Relaxed structures from a DFT study of Au on Ni's site at the 1/2⟨110⟩ edge dislocation in Ni (Fm-3m)

They can include metastable forms and reference structures, such as a clean host or a free molecule. Learned potentials proposed many of the starting structures, and made any amorphous part.

The defect in the perfect supercell (AuNi287, net moment 183.8 μB), relaxed in RPBE with the first 48 atoms held:
288
Lattice="20.1097 0 0 10.0548 18.4719 0 0 0 8.7077" pbc="T T T"
Ni 5.027 6.157 0
Ni 7.541 6.157 0
Ni 10.055 6.157 0
Ni 12.569 6.157 0
Ni 8.798 2.052 0.726
Ni 16.339 8.21 0.726
Ni 18.853 8.21 0.726
Ni 21.367 8.21 0.726
Ni 18.853 14.367 0.726
Ni 7.541 4.105 1.451
Ni 10.055 4.105 1.451
Ni 17.596 10.262 1.451
Ni 20.11 10.262 1.451
Ni 8.798 0 2.177
Ni 6.284 6.157 2.177
Ni 8.798 6.157 2.177
Ni 11.312 6.157 2.177
Ni 18.853 12.315 2.177
Ni 15.082 8.21 2.903
Ni 17.596 8.21 2.903
Ni 20.11 8.21 2.903
Ni 22.623 8.21 2.903
Ni 8.798 4.105 3.628
Ni 18.853 10.262 3.628
Ni 5.027 6.157 4.354
Ni 7.541 6.157 4.354
Ni 10.055 6.157 4.354
Ni 12.569 6.157 4.354
Ni 8.798 2.052 5.08
Ni 16.339 8.21 5.08
Ni 18.853 8.21 5.08
Ni 21.367 8.21 5.08
Ni 18.853 14.367 5.08
Ni 7.541 4.105 5.805
Ni 10.055 4.105 5.805
Ni 17.596 10.262 5.805
Ni 20.11 10.262 5.805
Ni 8.798 0 6.531
Ni 6.284 6.157 6.531
Ni 8.798 6.157 6.531
Ni 11.312 6.157 6.531
Ni 18.853 12.315 6.531
Ni 15.082 8.21 7.257
Ni 17.596 8.21 7.257
Ni 20.11 8.21 7.257
Ni 22.623 8.21 7.257
Ni 8.798 4.105 7.982
Ni 18.853 10.262 7.982
Ni 2.533 0.009 0.003
Ni 5.037 0.003 0.002
Ni 7.544 0.001 0.001
Ni 10.052 0.001 0.001
Ni 12.559 0.003 0.002
Ni 15.062 0.009 0.002
Ni 0.04 0.066 0.017
Ni 17.555 0.065 0.017
Ni 15.081 6.16 0
Ni 22.625 6.16 0
Ni 7.537 12.294 0.005
Ni 10.059 12.294 0.005
Ni 12.572 12.311 0.001
Ni 15.085 12.313 -0.001
Ni 17.597 12.314 -0.001
Ni 20.109 12.314 -0.001
Ni 22.621 12.313 -0.001
Ni 25.134 12.311 0.001
Ni 1.269 2.072 0.728
Ni 3.778 2.058 0.727
Ni 6.287 2.054 0.727
Ni 11.309 2.054 0.727
Ni 13.818 2.058 0.727
Ni 16.327 2.072 0.728
Ni 18.852 2.074 0.723
Ni 6.283 8.207 0.727
Ni 8.798 8.205 0.728
Ni 11.312 8.207 0.728
Ni 13.825 8.21 0.726
Ni 23.88 8.21 0.726
Ni 11.318 14.362 0.729
Ni 13.832 14.366 0.725
Ni 16.343 14.366 0.725
Ni 21.363 14.366 0.725
Ni 23.873 14.366 0.724
Ni 26.387 14.362 0.728
Ni 8.797 14.302 0.772
Ni 17.594 4.116 1.449
Ni 20.112 4.115 1.449
Ni 2.518 4.112 1.452
Ni 5.03 4.107 1.452
Ni 12.566 4.107 1.452
Ni 15.078 4.112 1.452
Ni 7.54 10.253 1.456
Ni 10.056 10.253 1.456
Ni 12.57 10.261 1.453
Ni 15.083 10.261 1.451
Ni 22.622 10.261 1.451
Ni 25.136 10.261 1.452
Ni 10.097 16.42 1.511
Ni 12.591 16.422 1.455
Ni 15.094 16.42 1.452
Ni 17.599 16.419 1.452
Ni 20.106 16.42 1.451
Ni 22.612 16.42 1.452
Ni 25.114 16.422 1.455
Ni 27.608 16.42 1.51
Ni 1.273 0.011 2.18
Ni 3.781 0.004 2.18
Ni 6.289 0.002 2.179
Ni 11.307 0.002 2.179
Ni 13.814 0.004 2.18
Ni 16.322 0.011 2.18
Ni 18.852 0.007 2.17
Ni 3.772 6.16 2.178
Ni 13.824 6.16 2.178
Ni 16.338 6.161 2.176
Ni 18.853 6.163 2.175
Ni 21.368 6.161 2.176
Ni 8.798 12.296 2.192
Ni 11.313 12.31 2.18
Ni 13.828 12.312 2.176
Ni 16.341 12.313 2.176
Ni 21.364 12.313 2.176
Ni 23.877 12.312 2.176
Ni 26.392 12.31 2.18
Ni 2.52 2.058 2.905
Ni 5.032 2.055 2.904
Ni 7.543 2.053 2.904
Ni 10.053 2.054 2.904
Ni 12.564 2.055 2.904
Ni 15.076 2.058 2.904
Ni 17.593 2.06 2.895
Ni 20.112 2.06 2.895
Ni 5.027 8.209 2.904
Ni 7.541 8.206 2.905
Ni 10.055 8.206 2.905
Ni 12.569 8.209 2.904
Ni 10.06 14.358 2.918
Ni 12.577 14.364 2.9
Ni 15.088 14.365 2.901
Ni 17.598 14.366 2.902
Ni 20.108 14.366 2.902
Ni 22.618 14.365 2.9
Ni 25.128 14.364 2.9
Ni 27.645 14.358 2.918
Ni 3.773 4.107 3.629
Ni 6.286 4.106 3.629
Ni 11.31 4.106 3.629
Ni 13.823 4.107 3.629
Ni 16.338 4.109 3.626
Ni 18.853 4.112 3.622
Ni 21.368 4.109 3.626
Ni 6.283 10.258 3.63
Ni 8.798 10.254 3.634
Ni 11.313 10.258 3.63
Ni 13.828 10.26 3.628
Ni 16.341 10.261 3.627
Ni 21.365 10.261 3.627
Ni 23.878 10.259 3.628
Ni 11.336 16.419 3.628
Ni 13.84 16.419 3.628
Ni 16.345 16.419 3.628
Ni 18.853 16.419 3.628
Ni 21.361 16.419 3.628
Ni 23.866 16.419 3.628
Ni 26.369 16.419 3.627
Ni 28.907 16.419 3.628
Ni 0.005 0.008 4.338
Ni 17.59 0.009 4.337
Ni 2.522 0.003 4.356
Ni 5.033 0.002 4.356
Ni 7.543 0.001 4.355
Ni 10.053 0.001 4.355
Ni 12.563 0.002 4.356
Ni 15.073 0.003 4.356
Ni 15.082 6.158 4.353
Ni 17.596 6.161 4.351
Ni 20.11 6.161 4.351
Ni 22.623 6.158 4.353
Ni 7.538 12.306 4.361
Ni 10.057 12.306 4.361
Ni 12.575 12.308 4.352
Ni 15.086 12.312 4.352
Ni 17.598 12.313 4.353
Ni 20.108 12.314 4.353
Ni 22.619 12.312 4.352
Ni 25.13 12.308 4.352
Ni 1.258 2.056 5.076
Ni 3.773 2.054 5.08
Ni 6.286 2.054 5.081
Ni 11.31 2.054 5.081
Ni 13.822 2.054 5.08
Ni 16.337 2.056 5.076
Ni 18.853 2.071 5.064
Ni 6.283 8.206 5.08
Ni 8.798 8.204 5.082
Ni 11.313 8.206 5.08
Ni 13.827 8.207 5.079
Ni 23.879 8.207 5.079
Ni 8.798 14.36 5.085
Ni 11.329 14.356 5.076
Ni 13.836 14.363 5.076
Ni 16.344 14.365 5.078
Ni 21.361 14.365 5.078
Ni 23.869 14.363 5.076
Ni 26.377 14.356 5.076
Ni 10.097 16.418 5.745
Ni 27.608 16.419 5.744
Ni 2.515 4.106 5.804
Ni 5.028 4.105 5.806
Ni 12.568 4.106 5.806
Ni 15.081 4.106 5.804
Ni 17.595 4.114 5.8
Ni 20.111 4.114 5.8
Ni 7.539 10.251 5.807
Ni 10.057 10.251 5.808
Ni 12.573 10.255 5.805
Ni 15.085 10.26 5.804
Ni 22.621 10.26 5.804
Ni 25.133 10.255 5.804
Ni 12.591 16.417 5.801
Ni 15.094 16.419 5.804
Ni 17.599 16.419 5.805
Ni 20.106 16.419 5.805
Ni 22.612 16.419 5.804
Ni 25.114 16.417 5.8
Ni 1.263 0.004 6.527
Ni 3.777 0.001 6.532
Ni 6.288 0.001 6.532
Ni 11.308 0.001 6.532
Ni 13.818 0.001 6.532
Ni 16.332 0.005 6.527
Ni 18.852 0.064 6.484
Ni 3.77 6.157 6.53
Ni 13.826 6.157 6.53
Ni 16.338 6.16 6.529
Ni 18.853 6.162 6.529
Ni 21.367 6.16 6.529
Ni 8.798 12.293 6.533
Ni 11.324 12.294 6.529
Ni 13.833 12.309 6.529
Ni 16.342 12.313 6.53
Ni 21.364 12.313 6.53
Ni 23.873 12.309 6.529
Ni 26.381 12.294 6.528
Ni 10.095 14.301 7.239
Ni 27.61 14.301 7.238
Ni 2.517 2.056 7.255
Ni 5.03 2.054 7.257
Ni 7.542 2.053 7.257
Ni 10.054 2.053 7.257
Ni 12.566 2.054 7.257
Ni 15.079 2.056 7.255
Ni 17.592 2.073 7.251
Ni 20.113 2.073 7.251
Ni 5.026 8.207 7.257
Ni 7.54 8.204 7.258
Ni 10.056 8.204 7.258
Ni 12.57 8.207 7.257
Ni 12.588 14.358 7.253
Ni 15.092 14.364 7.255
Ni 17.599 14.366 7.256
Ni 20.107 14.366 7.256
Ni 22.613 14.364 7.254
Ni 25.117 14.358 7.253
Ni 3.772 4.107 7.982
Ni 6.285 4.105 7.982
Ni 11.311 4.105 7.982
Ni 13.824 4.107 7.982
Ni 16.336 4.114 7.98
Ni 18.853 4.117 7.979
Ni 21.369 4.114 7.98
Ni 8.798 10.25 7.986
Ni 6.281 10.253 7.984
Ni 11.315 10.253 7.984
Ni 13.827 10.26 7.982
Ni 16.34 10.262 7.982
Ni 21.366 10.262 7.982
Ni 23.879 10.26 7.982
Ni 11.392 16.419 7.982
Ni 13.851 16.419 7.982
Ni 16.348 16.419 7.982
Ni 18.853 16.419 7.982
Ni 21.358 16.419 7.982
Ni 23.854 16.419 7.982
Ni 26.313 16.419 7.981
Au 28.907 16.419 7.981
Ni 17.595 6.162 8.706
Ni 20.11 6.162 8.706
